Relaxed structures from a DFT study of these cases:
- PrScO3 (Pnma)
- perovskite PrScO3; stress-free
- ilmenite-type PrScO3; stress-free
- 4H hexagonal PrScO3; stress-free

They can include metastable forms, forms that only their symmetry keeps from distorting, and reference structures, such as a clean host or a free molecule. Many lattices were held, and may come from another functional. Learned potentials proposed many of the starting structures, and made any amorphous part.

A crystal, started in the perovskite structure (PrScO3), relaxed in PBEsol with the lattice free:
{"group": "Pnma", "cell": {"a": 5.778, "b": 8.0, "c": 5.579}, "sites": [["O", "4c", 0.0374, 0.25, 0.605], ["O", "8d", 0.2022, 0.056, 0.2015], ["Pr", "4c", 0.0545, 0.75, 0.9848], ["Sc", "4b", 0, 0, 0.5]]}

A crystal, started in the perovskite structure (PrScO3), relaxed in r2SCAN+rVV10 with the lattice free:
{"group": "Pnma", "cell": {"a": 5.79, "b": 8.026, "c": 5.604}, "sites": [["O", "4c", 0.0357, 0.25, 0.6028], ["O", "8d", 0.2021, 0.0545, 0.2013], ["Pr", "4c", 0.053, 0.75, 0.986], ["Sc", "4b", 0, 0, 0.5]]}

A crystal, started in the perovskite structure (PrScO3), relaxed in LDA with the lattice free:
{"group": "Pnma", "cell": {"a": 5.732, "b": 7.924, "c": 5.536}, "sites": [["O", "4c", 0.036, 0.25, 0.6036], ["O", "8d", 0.2023, 0.0551, 0.2016], ["Pr", "4c", 0.0549, 0.75, 0.9852], ["Sc", "4b", 0, 0, 0.5]]}

A crystal, started in the ilmenite structure (PrScO3), relaxed in PBEsol with the lattice free:
{"group": "R-3", "cell": {"a": 5.645, "c": 15.082}, "sites": [["O", "18f", 0.0233, 0.6265, 0.9216], ["Pr", "6c", 0, 0, 0.1309], ["Sc", "6c", 0, 0, 0.3488]]}

A crystal, started in the ilmenite structure (PrScO3), loosely relaxed in r2SCAN+rVV10 with the lattice free:
{"group": "R-3", "cell": {"a": 5.661, "c": 15.154}, "sites": [["O", "18f", 0.0227, 0.6263, 0.9218], ["Pr", "6c", 0, 0, 0.1307], ["Sc", "6c", 0, 0, 0.3487]]}

A crystal, started in the ilmenite structure (PrScO3), loosely relaxed in LDA with the lattice free:
{"group": "R-3", "cell": {"a": 5.599, "c": 14.926}, "sites": [["O", "18f", 0.0234, 0.6246, 0.9214], ["Pr", "6c", 0, 0, 0.1304], ["Sc", "6c", 0, 0, 0.3489]]}

A crystal, started in the hexagonal perovskite structure (PrScO3), relaxed in PBEsol with the lattice free:
{"group": "P31c", "cell": {"a": 5.69, "c": 9.948}, "sites": [["O", "6c", 0.0137, 0.3963, 0.5213], ["O", "6c", 0.0782, 0.7184, 0.2689], ["Pr", "2a", 0, 0, 0.4254], ["Pr", "2b", "1/3", "2/3", 0.7145], ["Sc", "2b", "1/3", "2/3", 0.1142], ["Sc", "2b", "1/3", "2/3", 0.3986]]}

A crystal, started in the hexagonal perovskite structure (PrScO3), loosely relaxed in r2SCAN+rVV10 with the lattice free:
{"group": "P31c", "cell": {"a": 5.711, "c": 9.933}, "sites": [["O", "6c", 0.0124, 0.3984, 0.5201], ["O", "6c", 0.0796, 0.7208, 0.2682], ["Pr", "2a", 0, 0, 0.4283], ["Pr", "2b", "1/3", "2/3", 0.7172], ["Sc", "2b", "1/3", "2/3", 0.1144], ["Sc", "2b", "1/3", "2/3", 0.3985]]}

A crystal, started in the hexagonal perovskite structure (PrScO3), loosely relaxed in LDA with the lattice free:
{"group": "P31c", "cell": {"a": 5.645, "c": 9.82}, "sites": [["O", "6c", 0.0136, 0.3983, 0.5209], ["O", "6c", 0.08, 0.7216, 0.268], ["Pr", "2a", 0, 0, 0.4277], ["Pr", "2b", "1/3", "2/3", 0.7161], ["Sc", "2b", "1/3", "2/3", 0.1144], ["Sc", "2b", "1/3", "2/3", 0.3984]]}
